Relaxed point defects in Mg14CdZnO16 (P4/mmm)

Each is one defect in a periodic cell, named by the atoms that it adds and removes. Nearby atoms may have rearranged, and its site needn't be the most stable one. Unless it was free, the lattice is the bulk crystal's, which may come from another functional.

O in place of one Zn atom (Cd3Mg42O49Zn2, charge -3, atomic moments summing to 0.9 μB), loosely relaxed in r2SCAN:
96
Lattice="0 8.5032 4.259 -8.5032 0 4.259 8.5032 0 8.518" pbc="T T T"
Mg -4.233 0.023 2.148
O -2.218 0.036 2.14
Cd 0.048 0.036 2.134
O -0.078 2.252 2.121
Mg 2.201 0.036 4.234
Mg 0.029 2.207 4.247
Mg -6.284 0.006 4.272
O -4.228 0.026 4.278
Mg -2.173 0.024 4.263
O 0.025 0 4.269
O -2.095 2.112 4.285
O 2.15 2.111 4.328
Mg 0.024 6.303 4.26
O -2.114 6.377 4.285
O 0.002 8.495 4.263
Mg -4.232 2.272 4.364
Mg -2.111 4.243 4.378
O -0.106 4.252 4.386
Mg 2.17 4.256 4.415
O -5.223 4.288 5.575
Cd 0.014 0.005 6.392
O -4.192 1.957 6.441
Mg 2.164 2.119 6.411
O 4.269 2.086 6.408
Mg -2.192 2.205 6.406
O 0.032 2.242 6.425
Mg -6.132 2.498 6.379
O -2.024 4.253 6.446
Mg -0.02 4.253 6.429
Mg -6.161 6.053 6.404
Mg -2.181 6.314 6.416
O 0.024 6.267 6.423
Mg 2.16 6.378 6.405
O -4.19 6.563 6.448
O 2.098 4.251 6.451
O -6.81 4.262 6.857
O -2.107 2.112 8.537
O 2.134 2.112 8.513
Mg 4.272 2.086 8.497
O 6.391 2.112 8.479
Mg -4.237 2.167 8.482
Mg 0.004 2.163 8.523
O 0.01 4.249 8.537
Mg 2.12 4.246 8.51
O 4.259 4.245 8.473
Mg -2.195 4.25 8.468
Mg -4.237 6.339 8.479
Mg 0.003 6.34 8.516
O -2.105 6.384 8.542
O 2.135 6.378 8.521
Mg 4.268 6.4 8.5
O 4.273 8.491 8.539
O -6.355 6.401 8.579
O -4.249 4.249 8.688
Zn 4.309 4.246 10.496
O 6.434 4.247 10.507
O 2.27 0.04 10.644
Mg -2.13 2.121 10.64
Mg 2.182 2.12 10.632
O 4.263 2.082 10.569
O 0.013 2.242 10.639
Mg -0.006 4.243 10.612
O 2.098 4.244 10.581
O 0.019 6.243 10.641
Mg -2.132 6.356 10.638
Mg 2.183 6.373 10.628
O 4.257 6.408 10.571
Mg -4.237 8.495 10.638
O 6.266 8.492 10.645
Mg 6.341 2.156 10.653
Zn -4.22 4.246 10.663
O -2.078 4.243 10.654
Mg 8.391 4.252 10.67
Mg 6.329 6.334 10.667
O -4.228 6.395 10.673
O -6.227 8.451 10.665
O -2.223 8.462 10.661
O 2.269 8.495 10.654
Mg 4.268 8.473 10.661
O 4.523 4.219 12.368
Mg 2.109 4.24 12.602
O 2.123 2.122 12.746
Mg -2.085 4.241 12.734
O 0.034 4.247 12.734
O -2.112 6.371 12.748
O 2.115 6.379 12.732
Mg 0.018 2.157 12.8
Mg 0.015 6.33 12.8
Mg -2.164 8.495 12.777
O 0.005 8.501 12.782
Mg 2.216 8.454 12.806
O 4.268 8.502 12.758
Mg 6.33 8.466 12.798
Mg 4.253 6.143 12.941
O -0.088 6.255 14.897
Cd 0.048 8.461 14.917

Mg in place of one O atom (Cd3Mg43O47Zn3, charge +2), loosely relaxed in r2SCAN:
96
Lattice="0 8.5032 4.259 -8.5032 0 4.259 8.5032 0 8.518" pbc="T T T"
O -2.285 0.04 2.113
O -0.002 2.244 2.091
Mg -2.137 2.209 2.19
Mg 0.004 4.253 2.155
Mg -2.123 0.004 4.206
Mg 2.145 0.001 4.202
Mg 0.017 2.086 4.196
O 2.164 2.084 4.249
O -4.201 0.007 4.266
Mg -4.231 2.139 4.283
O -2.122 2.124 4.26
O 0.036 4.103 4.268
O -4.275 4.241 4.269
Mg -2.139 4.211 4.291
O -2.228 6.279 4.29
Mg 0.399 5.92 4.476
Cd -0.003 8.487 5.915
Cd 0.005 0.002 6.287
Mg -4.215 0.005 6.385
O -2.228 -0.001 6.378
O 2.241 0.006 6.375
Mg 4.234 0.002 6.385
Mg -6.353 2.127 6.383
O -4.241 2.11 6.393
Mg -2.138 2.128 6.379
Mg 2.143 2.127 6.373
O 4.264 2.105 6.419
O 0.009 2.216 6.4
Zn -4.224 4.237 6.397
O -2.098 4.225 6.399
Mg -0.002 4.177 6.444
O 2.132 4.234 6.379
O -6.388 4.257 6.413
O 0.038 6.195 6.377
Mg -6.309 6.349 6.42
Mg -2.145 6.336 6.39
O -4.239 6.383 6.401
Mg 2.224 6.361 6.44
Mg -4.274 8.497 6.459
O 0.002 8.497 8.325
Mg 2.145 0.005 8.473
O 4.124 0.033 8.539
Mg -4.212 2.091 8.52
Mg -0.009 2.203 8.483
O 6.343 2.243 8.534
Mg 4.128 2.252 8.519
Mg -6.235 4.114 8.514
O -4.201 4.213 8.529
Mg -2.117 4.254 8.522
O -0.002 4.262 8.519
Mg 2.098 4.292 8.522
O 4.222 4.294 8.537
Mg -4.191 6.349 8.53
O -2.11 6.38 8.498
Mg 0 6.38 8.452
O 2.126 6.392 8.51
Mg 4.221 6.395 8.499
Mg -6.189 8.499 8.546
O -2.098 2.094 8.56
O 2.08 2.142 8.556
O -6.251 6.333 8.55
Mg 5.948 0.38 8.714
Mg 6.164 6.198 10.525
Cd 0.207 0.262 10.599
O 4.248 2.131 10.645
Mg -0.003 4.324 10.632
O -0.002 6.287 10.634
Mg -2.137 6.377 10.63
Mg 2.13 6.378 10.637
O -6.233 8.491 10.621
Mg -2.157 2.214 10.661
Mg 2.191 2.234 10.683
O -0.026 2.357 10.703
Zn 4.206 4.244 10.676
O 6.382 4.247 10.66
Zn -4.24 4.264 10.651
O -2.116 4.287 10.655
O 2.104 4.286 10.667
O -4.221 6.393 10.661
O 4.206 6.398 10.656
O 6.314 8.456 10.858
Mg 7.482 7.452 12.044
Mg -2.136 8.499 12.734
O 2.11 2.127 12.775
Mg -0.002 2.343 12.798
Mg -2.152 4.286 12.755
O -0.006 4.342 12.822
Mg 2.13 4.29 12.807
O -2.126 6.391 12.802
Mg -0.001 6.377 12.755
O 2.096 6.401 12.819
Mg 4.207 6.363 12.806
O -4.209 8.494 12.8
O -0.014 8.484 12.774
O 2.288 8.483 14.978
O -0.021 6.311 15.12

Mg in place of one O atom (Cd3Mg43O47Zn3, charge +4), loosely relaxed in r2SCAN:
96
Lattice="0 8.5032 4.259 -8.5032 0 4.259 8.5032 0 8.518" pbc="T T T"
O -2.288 0.007 2.188
Mg -2.169 2.118 2.215
O -0.041 2.256 2.159
Mg -0.021 4.234 2.187
O -0.028 0.005 4.287
Mg 2.099 0.036 4.293
Mg -4.273 1.885 4.313
O -6.37 2.146 4.285
Mg 0.008 2.141 4.298
O 2.116 2.115 4.273
O -2.195 2.159 4.304
O 0.042 4.242 4.291
Mg 2.13 4.215 4.294
O -0.037 8.457 4.281
Mg -1.931 4.23 4.383
Mg 0.089 6.313 4.377
O -2.163 6.353 4.417
O -4.279 2.147 6.348
Zn 4.222 4.218 6.346
Mg 4.229 0.015 6.406
O 6.231 0.004 6.436
Mg -6.38 2.127 6.415
Mg -2.158 2.118 6.407
Mg 2.13 2.127 6.409
O 4.243 2.112 6.418
O -0.011 2.241 6.406
O -6.364 4.229 6.355
O -2.183 4.227 6.383
Mg 0.023 4.223 6.443
O 2.132 4.234 6.427
O -0.005 6.218 6.421
Mg -6.37 6.331 6.42
O -4.273 6.31 6.374
Mg 2.091 6.332 6.364
Mg -4.274 8.495 6.445
Cd -0.015 8.486 6.427
Zn -4.273 4.223 6.544
Mg -2.152 6.342 6.459
Mg 3.993 6.552 8.256
Mg -2.186 0.005 8.492
Mg 2.139 0.008 8.538
Mg -4.279 2.104 8.535
O -2.148 2.085 8.512
Mg 4.219 2.084 8.512
Mg -0.019 2.153 8.51
O -4.27 4.216 8.536
Mg -2.138 4.216 8.513
O -0.008 4.228 8.527
Mg 2.068 4.233 8.5
O -6.382 6.344 8.533
Mg -4.268 6.339 8.537
O -2.138 6.346 8.524
Mg -0.019 6.325 8.532
O 2.08 6.361 8.543
Mg -6.351 8.445 8.55
O -4.273 8.425 8.534
Mg -2.163 8.46 8.545
O 4.219 8.492 8.534
O 4.239 0.034 8.566
O 2.121 2.128 8.563
O 6.349 2.085 8.567
O 4.28 4.264 8.616
Mg 6.316 0.075 8.66
Zn 5.482 5.437 9.649
Mg -2.17 2.068 10.575
Mg 4.012 4.031 10.65
O -2.14 4.208 10.571
Mg 0.006 4.236 10.583
Mg -2.158 6.346 10.59
O -4.285 6.354 10.61
Mg -4.271 8.501 10.628
O -2.289 8.492 10.643
Cd 0.046 0.045 10.661
Mg 2.081 2.085 10.682
O -0.035 2.258 10.695
O 2.107 4.218 10.75
O -0.01 6.215 10.668
Mg 2.091 6.353 10.689
O -6.261 8.486 10.664
Cd -0.024 8.484 10.675
O 2.252 8.467 10.686
O 4.206 2.126 10.759
O 4.22 6.253 10.832
O 6.235 4.222 10.889
Mg 6.657 6.674 11.1
Mg -1.994 3.97 12.458
O -2.104 6.427 12.671
Mg -0.009 2.098 12.831
O -0.099 4.233 12.828
Mg 1.864 4.232 12.836
Mg -0.022 6.344 12.784
O 2.141 6.307 12.814
O -0.01 8.472 12.809
Mg 4.221 6.568 12.875
O 2.255 8.475 14.938
O -0.001 6.231 14.963

Mg in place of one O atom (Cd3Mg43O47Zn3, charge +1, atomic moments summing to 0.7 μB), loosely relaxed in r2SCAN:
96
Lattice="0 8.5032 4.259 -8.5032 0 4.259 8.5032 0 8.518" pbc="T T T"
O -0.001 2.238 2.091
Mg 0.005 4.233 2.148
O -2.304 0.048 2.162
Mg -2.132 2.184 2.185
Mg -2.13 0.004 4.224
Mg 2.136 -0.001 4.202
Mg 0.014 2.084 4.197
O -4.222 0.002 4.279
Mg -4.231 2.136 4.288
O -2.124 2.125 4.272
O 2.155 2.087 4.253
O 0.031 4.105 4.28
O -4.26 4.248 4.273
Mg -2.133 4.215 4.288
Mg 0.315 5.953 4.495
Cd -0.023 8.453 5.883
Cd -0.001 0.008 6.316
Mg -4.228 0.004 6.391
O 2.24 0.005 6.385
Mg -6.363 2.115 6.377
O -4.244 2.111 6.396
Mg -2.144 2.125 6.394
Mg 2.146 2.126 6.381
O 4.26 2.109 6.411
O 0.009 2.218 6.414
O -6.38 4.241 6.409
Zn -4.228 4.24 6.401
O -2.1 4.228 6.397
O 2.138 4.226 6.386
O 0.043 6.151 6.429
Mg -6.336 6.35 6.42
Mg -2.123 6.346 6.384
O -4.222 6.367 6.399
Mg 2.196 6.364 6.434
Mg 0.002 4.171 6.451
Mg -4.247 8.494 6.467
O -0.002 8.499 8.348
O 4.153 0.027 8.529
Mg -4.223 2.093 8.523
Mg -0.015 2.23 8.497
Mg 4.158 2.227 8.516
O 6.339 2.208 8.526
Mg -6.263 4.131 8.516
O -4.214 4.219 8.529
Mg -2.122 4.266 8.529
O -0.003 4.283 8.515
Mg 2.103 4.293 8.522
O 4.227 4.284 8.535
O -6.285 6.32 8.546
Mg -4.205 6.351 8.531
O -2.116 6.385 8.506
Mg 0.002 6.386 8.46
O 2.13 6.392 8.517
Mg 4.22 6.393 8.501
Mg -6.234 8.496 8.516
O -2.111 2.106 8.554
O 2.093 2.145 8.556
Mg 5.999 0.298 8.721
Mg 6.161 6.193 10.534
Cd 0.299 0.387 10.618
O -0.034 2.47 10.625
Mg -0.007 4.366 10.635
O -0.007 6.301 10.649
Mg -2.148 6.385 10.642
Mg 2.128 6.383 10.649
O -6.237 8.496 10.628
Mg 4.227 8.5 10.644
O 4.257 2.141 10.651
Mg -2.146 2.192 10.658
Mg 2.217 2.27 10.674
Zn 4.217 4.247 10.675
O 6.372 4.228 10.658
Zn -4.245 4.262 10.653
O -2.136 4.296 10.658
O 2.117 4.304 10.666
O -4.239 6.394 10.661
O 4.195 6.378 10.658
O -2.238 8.502 10.655
O 6.227 8.416 10.798
Mg 7.568 7.523 11.903
O 2.129 2.144 12.763
Mg -0.001 2.304 12.755
Mg -2.148 4.272 12.755
O -0.009 4.324 12.812
Mg 2.128 4.29 12.809
O 6.331 6.32 12.764
O -2.137 6.379 12.798
Mg -0.004 6.381 12.824
O 2.106 6.387 12.815
Mg 4.22 6.365 12.807
O -4.228 8.494 12.794
Mg -2.136 8.495 12.798
O -0.006 8.488 12.795
Mg 2.166 8.495 12.755
O 2.371 8.449 14.918
O -0.028 6.224 15.073

Cd in place of one O atom (Cd4Mg42O47Zn3, charge +4), loosely relaxed in r2SCAN:
96
Lattice="0 8.5032 4.259 -8.5032 0 4.259 8.5032 0 8.518" pbc="T T T"
O 0.003 2.268 2.123
Mg -0.002 4.248 2.128
O 2.162 2.12 4.236
O 0.135 4.241 4.231
O -0.005 0.004 4.253
Mg -4.234 1.73 4.275
Mg 0.081 2.124 4.255
O -2.193 2.192 4.255
Cd -4.296 4.248 4.287
Mg -1.748 4.243 4.275
Mg 2.149 4.236 4.313
Mg 0.073 6.352 4.25
Mg 4.25 0.071 6.348
O -4.24 2.175 6.305
O -6.296 4.239 6.274
O -2.17 4.24 6.309
O -4.239 6.297 6.275
O -6.23 0.004 6.356
O -2.265 -0.001 6.364
Mg -6.348 2.128 6.376
Mg -2.122 2.122 6.382
O 4.253 2.133 6.38
Mg 2.152 2.15 6.388
O 0 2.263 6.365
Mg 0.071 4.244 6.424
O 2.135 4.249 6.399
Zn 4.252 4.25 6.396
O -0.004 6.229 6.357
Mg -6.348 6.346 6.37
Mg -2.126 6.347 6.376
Mg 2.155 6.344 6.394
Mg -4.248 8.497 6.384
O -2.268 8.5 6.383
Cd 0.011 8.492 6.389
Zn -4.223 4.235 6.702
O -4.251 0 8.516
Mg -2.17 0.007 8.516
Mg 2.13 0.08 8.518
O 4.248 0.138 8.54
Mg 6.363 0.071 8.521
O -2.128 2.128 8.503
Mg -0.004 2.169 8.516
O 2.124 2.158 8.537
Mg 4.242 2.15 8.469
O 6.352 2.151 8.54
O 0.002 4.249 8.517
Mg 2.1 4.257 8.487
O 4.243 4.26 8.472
O -6.348 6.344 8.491
O -2.121 6.339 8.496
Mg 0.008 6.33 8.516
O 2.13 6.372 8.53
Mg 4.245 6.406 8.487
Mg -6.355 8.425 8.509
O -4.243 8.357 8.49
Mg -2.122 8.417 8.514
O -8.498 8.501 8.515
Mg 2.172 8.494 8.516
Mg -4.243 2.092 8.554
O -4.241 4.238 8.583
Mg -2.092 4.241 8.554
Mg -4.239 6.348 8.573
Zn 4.248 4.265 10.364
Cd -0.005 0.006 10.642
Mg -2.153 2.154 10.641
O -2.134 4.249 10.639
Mg -0.075 4.253 10.604
Mg -2.151 6.349 10.647
Mg 2.129 6.376 10.647
Cd 0.002 8.501 10.645
Mg 6.356 2.149 10.659
Mg 2.134 2.15 10.653
O 0.009 2.269 10.677
O 2.177 4.258 10.726
O 6.309 4.259 10.747
O 0.004 6.234 10.669
O 4.248 6.331 10.72
O -4.251 6.367 10.659
Mg 6.356 6.373 10.651
Mg -4.246 8.43 10.684
O 2.268 8.499 10.669
O 6.234 8.498 10.674
O 4.248 2.195 10.751
Mg -2.153 4.262 12.726
Mg 1.721 4.256 12.745
Mg 4.256 6.766 12.745
Mg -0.074 2.142 12.781
O 2.208 2.203 12.773
O -0.147 4.257 12.798
O 2.207 6.295 12.773
O 6.309 6.306 12.771
O -2.16 6.383 12.794
Mg -0.084 6.377 12.776
O 0.011 8.493 12.778
O 0.005 6.229 14.903
O 2.274 8.498 14.907

Cd in place of one O atom (Cd4Mg42O47Zn3, charge -2, atomic moments summing to 1.1 μB), loosely relaxed in r2SCAN:
96
Lattice="0 8.5032 4.259 -8.5032 0 4.259 8.5032 0 8.518" pbc="T T T"
O -0.002 2.234 2.131
Mg -4.247 1.847 4.302
O -1.999 1.986 4.278
Mg 0.047 2.119 4.252
O 2.13 2.111 4.264
Mg -1.865 4.24 4.305
O 0.068 4.243 4.299
Mg 2.108 4.246 4.255
Mg 0.03 6.359 4.253
Mg 4.244 0.049 6.345
Mg -6.329 2.171 6.35
Mg -6.335 6.322 6.345
O 2.241 0.043 6.377
O 6.243 0.047 6.375
Mg 2.141 2.14 6.384
O 4.242 2.131 6.37
Mg -2.18 2.168 6.368
O 0.044 2.241 6.393
Mg 0.052 4.244 6.424
O 2.132 4.242 6.397
Zn 4.245 4.244 6.38
O 0.048 6.244 6.393
Mg -2.179 6.319 6.352
Mg 2.142 6.348 6.396
O -2.244 8.49 6.39
Cd -0.008 8.5 6.385
O -4.257 1.91 6.478
O -1.923 4.246 6.479
O -6.557 4.253 6.478
O -4.264 6.543 6.478
Zn -4.257 4.255 6.553
Mg -2.184 0.008 8.516
Mg 2.12 0.049 8.517
Mg 6.36 0.031 8.517
O -0.062 0.052 8.512
O 4.243 0.068 8.47
Mg -4.261 2.089 8.497
O -2.143 2.131 8.514
O 2.112 2.13 8.504
Mg 4.248 2.108 8.514
O 6.37 2.122 8.495
Mg -0.019 2.172 8.518
O -4.259 4.245 8.538
Mg -2.103 4.248 8.499
O -0.007 4.246 8.514
Mg 2.09 4.242 8.529
O 4.246 4.244 8.484
Mg 0.007 6.319 8.511
O -6.383 6.37 8.533
Mg -4.26 6.381 8.516
O -2.124 6.361 8.524
O 2.13 6.36 8.513
Mg 4.249 6.401 8.526
Mg -2.131 8.443 8.512
O 0.05 8.439 8.516
Mg -6.373 8.461 8.513
Mg 2.171 8.483 8.511
O 4.245 8.496 8.513
O -4.255 8.419 8.558
O 1.91 4.247 10.549
Zn 4.252 4.249 10.468
O 6.543 4.242 10.547
O 4.245 6.578 10.547
O 4.253 1.943 10.55
Mg -2.155 2.142 10.632
O -0.061 2.248 10.635
O -2.145 4.248 10.629
Mg -0.064 4.248 10.604
Mg 8.496 4.247 10.644
O -0.056 6.252 10.635
Mg -2.153 6.351 10.643
Cd -0.006 8.498 10.644
Mg 2.173 2.176 10.68
Mg 6.319 2.172 10.686
Mg 2.166 6.324 10.66
Mg 6.319 6.324 10.677
O -4.255 6.358 10.656
O -6.256 8.442 10.653
Mg -4.256 8.439 10.682
O -2.253 8.448 10.651
O -0.084 4.25 12.729
Mg 1.848 4.259 12.728
Mg 4.237 6.638 12.73
O 2.009 2.007 12.774
Mg -0.041 2.133 12.775
Mg -2.122 4.244 12.77
Cd 4.248 4.241 12.77
O -2.142 6.381 12.761
Mg -0.06 6.374 12.775
O 1.986 6.505 12.752
O 6.482 6.483 12.773
O 8.496 8.497 12.773
O -0.012 6.26 14.898
Cd -0.004 8.497 14.903
O 2.233 8.501 14.898
Mg 4.246 8.495 14.903

Cd in place of one O atom (Cd4Mg42O47Zn3, charge -4), loosely relaxed in r2SCAN:
96
Lattice="0 8.5032 4.259 -8.5032 0 4.259 8.5032 0 8.518" pbc="T T T"
Mg -4.255 0.014 2.139
O -0.022 2.175 2.325
Mg -0.062 4.202 2.274
O -0.006 0.04 4.274
O 4.191 0.042 4.26
Mg -4.21 2.047 4.281
O -2.151 2.092 4.291
Mg -0.015 2.111 4.307
O 2.131 2.111 4.273
O -4.215 4.235 4.337
Mg -2.173 4.238 4.3
O -0.026 4.233 4.281
Mg -0.015 6.349 4.265
O -0.01 8.455 4.329
O -6.202 1.958 4.355
O -0.009 2.219 6.336
Mg -0.004 4.211 6.305
O 2.114 4.233 6.304
O -0.009 6.196 6.294
Mg 2.198 6.356 6.328
O 2.249 0.003 6.373
O 6.182 0.029 6.42
Mg -6.338 2.104 6.437
O -4.23 2.076 6.412
Mg -2.15 2.093 6.381
Mg 2.15 2.101 6.354
O 4.237 2.101 6.363
Zn -4.224 4.242 6.433
O -2.113 4.229 6.352
Mg -6.359 6.374 6.414
O -4.24 6.404 6.405
Mg -2.181 6.367 6.356
O -2.277 8.501 6.399
Cd 0.005 8.453 6.433
O -6.309 4.239 6.519
O 0.006 4.219 8.284
Mg 2.183 4.247 8.338
Mg 0.018 6.335 8.286
O 2.146 6.386 8.349
O 2.142 2.103 8.425
Mg -0.001 2.153 8.418
Mg -2.141 4.24 8.427
O 4.234 4.254 8.411
O -2.133 6.359 8.395
O 4.244 0.022 8.534
Mg 6.287 0.013 8.52
Mg -2.251 0.056 8.548
O -0.035 0.111 8.545
O 6.266 2.043 8.549
Mg -4.258 2.122 8.522
O -2.163 2.119 8.453
Mg 4.222 2.115 8.509
Mg -6.353 4.239 8.524
O -4.256 4.242 8.488
O -6.349 6.374 8.527
Mg -4.2 6.363 8.513
Mg 4.177 6.415 8.525
O -4.202 8.447 8.528
Mg -2.151 8.45 8.535
Mg -6.272 8.469 8.522
Mg 2.15 8.468 8.531
Mg 2.189 0.04 8.552
Mg 6.154 4.296 8.691
O 0.021 6.279 10.143
Mg 0.092 4.323 10.223
O 2.253 4.238 10.273
O -0.024 2.338 10.426
O -2.186 4.232 10.422
Zn -4.2 4.249 10.592
O -4.224 6.388 10.61
O -2.269 8.496 10.64
O 2.288 0.026 10.688
Cd -0.008 0.138 10.718
O 4.238 2.101 10.669
Mg 6.327 2.144 10.665
Mg -2.112 2.21 10.67
Mg 2.089 2.234 10.698
Zn 4.173 4.261 10.679
Mg -2.014 6.252 10.723
O 4.174 6.405 10.694
Mg 6.286 6.385 10.691
Cd -0.002 8.371 10.683
O -6.217 8.473 10.652
Mg -4.236 8.467 10.657
Mg 4.213 8.499 10.659
O 6.2 4.255 10.818
Mg 2.01 6.229 10.786
Cd 0.023 4.354 12.558
Mg 4.226 6.422 12.804
O 6.331 6.393 12.805
O 2.234 6.537 12.905
O -2.351 6.569 12.892
Mg 0.028 1.979 12.998
Mg 2.357 4.136 12.99
Mg -0.116 6.656 13.043
O -0.016 6.277 15.043

Cd in place of one O atom (Cd4Mg42O47Zn3, charge -1, atomic moments summing to 0.5 μB), relaxed in r2SCAN:
96
Lattice="0 8.5032 4.259 -8.5032 0 4.259 8.5032 0 8.518" pbc="T T T"
O -2.248 0.003 2.146
O -0.017 2.237 2.146
Mg -4.322 1.841 4.306
O -2.128 2.115 4.275
Mg 0.024 2.142 4.258
O 2.123 2.11 4.263
Mg 2.109 4.243 4.251
Mg -1.855 4.312 4.309
O 0.069 4.253 4.289
Mg 0.046 6.37 4.252
Mg 4.248 0.054 6.343
O 2.243 0.024 6.388
O 6.248 0.039 6.373
Mg 2.141 2.14 6.384
O 4.243 2.132 6.37
Mg -6.346 2.154 6.376
Mg -2.18 2.168 6.378
O 0.025 2.243 6.382
O -6.535 4.242 6.432
Mg 0.057 4.248 6.427
O 2.133 4.243 6.397
Zn 4.245 4.244 6.38
O 0.041 6.249 6.396
Mg -6.329 6.317 6.351
Mg -2.163 6.335 6.378
Mg 2.144 6.347 6.397
O -4.252 6.521 6.432
Cd -0.006 8.499 6.388
O -4.266 1.922 6.457
O -1.933 4.254 6.459
Zn -4.235 4.229 6.561
Mg -2.177 0.002 8.512
O -0.014 0.002 8.51
Mg 2.141 0.025 8.511
Mg 6.369 0.046 8.518
O 4.252 0.068 8.48
Mg -4.261 2.086 8.502
O -2.134 2.121 8.507
O 2.111 2.124 8.506
Mg 4.244 2.109 8.52
O 6.363 2.127 8.507
Mg -0.013 2.166 8.512
O -4.258 4.247 8.53
Mg -2.098 4.248 8.503
O -0.006 4.246 8.514
Mg 2.086 4.242 8.525
O 4.246 4.245 8.493
Mg 0.002 6.327 8.516
O -6.376 6.363 8.52
Mg -4.256 6.382 8.511
O -2.122 6.367 8.523
O 2.121 6.37 8.519
Mg 4.249 6.407 8.522
Mg -6.382 8.445 8.511
O -4.264 8.421 8.548
Mg -2.152 8.466 8.518
O 0.002 8.49 8.518
Mg 2.165 8.489 8.516
O 4.245 8.498 8.513
Zn 4.223 4.281 10.459
O 4.241 1.965 10.599
Mg -2.157 2.144 10.63
O -0.053 2.242 10.632
O -2.145 4.247 10.629
Mg -0.068 4.243 10.601
O 1.92 4.239 10.569
Mg 8.496 4.246 10.644
O 6.522 4.252 10.594
O -0.037 6.248 10.646
Mg 2.166 6.324 10.65
Mg -2.152 6.35 10.643
O 4.253 6.568 10.568
O -2.255 8.467 10.64
Cd -0.006 8.498 10.644
Mg 2.156 2.159 10.653
Mg 6.314 2.177 10.678
Mg 6.336 6.339 10.651
O -4.255 6.359 10.656
Mg -4.26 8.436 10.685
O -6.261 8.45 10.655
O -0.082 4.238 12.739
Mg 1.842 4.183 12.724
Mg 4.31 6.646 12.726
O 2.008 2.006 12.774
Mg -0.058 2.121 12.777
Mg -2.122 4.247 12.775
Cd 4.245 4.24 12.767
Mg -0.037 6.35 12.77
O -2.136 6.381 12.763
O 2.115 6.376 12.753
O 6.483 6.483 12.774
O 8.496 8.496 12.773
O 0.004 6.256 14.882
Cd -0.005 8.497 14.9
O 2.236 8.485 14.883
Mg 4.246 8.495 14.903

Zn in place of one O atom (Cd3Mg42O47Zn4, charge +4), loosely relaxed in r2SCAN:
96
Lattice="0 8.5032 4.259 -8.5032 0 4.259 8.5032 0 8.518" pbc="T T T"
O 0.025 2.269 2.114
Mg -2.107 2.116 2.158
Mg -0.025 4.249 2.204
O 0.004 0.001 4.262
Mg 2.155 0.02 4.27
O 4.245 0.013 4.265
O -8.448 0.06 4.264
O -2.144 2.149 4.281
Mg 0.042 2.143 4.285
O 2.136 2.127 4.266
Mg -1.914 4.248 4.326
O 0.055 4.242 4.274
Mg 2.139 4.24 4.302
Mg 0.043 6.332 4.297
O -2.153 6.351 4.266
Mg -4.087 1.758 4.473
O -2.168 4.243 6.345
O -4.25 6.317 6.332
O -6.228 0.037 6.356
Cd -0.01 0.006 6.397
O 2.255 0.001 6.406
O 6.234 0.02 6.421
Mg 4.243 0.062 6.382
Mg -2.111 2.14 6.43
Mg 2.143 2.148 6.39
O 4.247 2.129 6.396
Mg -6.341 2.154 6.442
O -4.236 2.154 6.39
O -0.005 2.263 6.394
O 2.128 4.245 6.406
O -6.351 4.261 6.391
Mg 0.043 4.25 6.414
O 0.001 6.239 6.384
Mg -2.127 6.344 6.397
Mg 2.14 6.337 6.393
Mg -6.354 6.367 6.436
Mg -4.24 8.452 6.411
O -2.249 8.49 6.397
Cd 0.018 8.49 6.4
Zn -4.243 4.248 6.542
Mg 4.216 6.48 8.408
Mg -2.185 0.024 8.52
Mg -4.252 2.125 8.542
O -2.128 2.128 8.522
O 2.11 2.123 8.541
Mg 4.246 2.126 8.49
Mg -0.042 2.172 8.483
O 6.353 2.152 8.547
O -4.247 4.243 8.536
Mg -2.12 4.249 8.528
O 0.009 4.245 8.527
O 4.234 4.242 8.47
Mg 2.111 4.261 8.483
O -2.114 6.347 8.509
Mg 0.009 6.326 8.52
O -6.368 6.351 8.528
O 2.141 6.386 8.533
Mg -6.326 8.398 8.54
O -4.239 8.382 8.521
Mg -2.101 8.409 8.52
Mg 6.329 0.048 8.552
O 4.238 0.064 8.554
Mg -4.235 6.331 8.551
Zn 4.675 4.709 10.212
Mg 1.899 1.899 10.496
Mg -2.167 2.146 10.634
Zn -4.263 4.244 10.616
O -2.128 4.251 10.625
Mg -0.059 4.259 10.615
O -4.255 6.374 10.648
Mg -2.152 6.354 10.626
O -2.269 8.499 10.645
O 4.319 2.051 10.693
O -0.027 2.256 10.682
O 2.066 4.327 10.696
O -0.014 6.246 10.677
Mg 2.109 6.415 10.651
O 4.24 6.446 10.746
Mg 6.449 6.478 10.708
Mg -4.25 8.44 10.701
O 6.398 4.245 10.781
Zn 3.414 3.403 11.522
Mg -2.094 4.236 12.638
O 2.329 2.326 12.738
Mg 2.148 8.493 12.742
Mg -0.093 2.17 12.795
O -0.107 4.261 12.808
O -2.181 6.36 12.833
Mg -0.085 6.387 12.775
O 2.157 6.354 12.803
Mg 4.259 6.597 12.813
O -0.003 8.496 12.797
Mg 1.773 4.409 12.978
O 0.008 6.233 14.923
Cd -0.042 8.472 14.917
O 2.256 8.468 14.934
